Relaxed surfaces of RuNiGa2 (P4/mmm)

Miller indices refer to the conventional cell with roughly a = 4.2 Å, c = 2.9 Å. A slab's termination, or an adsorbate's site, needn't be the most stable one. Unless it was free, the lattice is the bulk crystal's, which may come from another functional.

A (111) slab (8 Ga, 4 Ni and 4 Ru atoms), relaxed in RPBE:
16
Lattice="5.2009 0 0 1.8283 4.869 0 0 0 20.8279" pbc="T T F"
Ga 2.675 0.047 7.042
Ga 0.985 2.488 7.042
Ru 0.075 0.052 7.323
Ni 3.592 2.488 7.308
Ni 1.726 1.195 9.324
Ga 4.308 1.172 9.353
Ga 2.612 3.621 9.353
Ru 5.217 3.614 9.402
Ru 3.356 2.325 11.425
Ga 5.962 2.318 11.475
Ni 6.848 4.744 11.504
Ga 4.266 4.767 11.475
Ru 1.47 1.018 13.505
Ni 4.982 3.451 13.52
Ga 4.07 1.022 13.786
Ga 2.388 3.451 13.786

A (111) slab with CO added as an adsorbate (1 C, 8 Ga, 4 Ni, 1 O and 4 Ru atoms), relaxed in RPBE with the first 8 atoms held:
18
Lattice="5.2009 0 0 1.8283 4.869 0 0 0 20.8279" pbc="T T F"
Ga 2.675 0.047 5.792
Ga 0.985 2.488 5.792
Ru 0.075 0.052 6.073
Ni 3.592 2.488 6.058
Ni 1.726 1.195 8.074
Ga 4.308 1.172 8.103
Ga 2.612 3.621 8.103
Ru 5.217 3.614 8.152
Ru 3.355 2.324 10.184
Ga 5.984 2.325 10.224
Ga 4.281 4.785 10.224
Ni 6.907 4.784 10.249
Ni 5.073 3.514 12.208
Ga 4.178 1.071 12.447
Ga 2.471 3.535 12.447
Ru 1.58 1.094 12.485
C 1.573 1.09 14.373
O 1.57 1.087 15.536
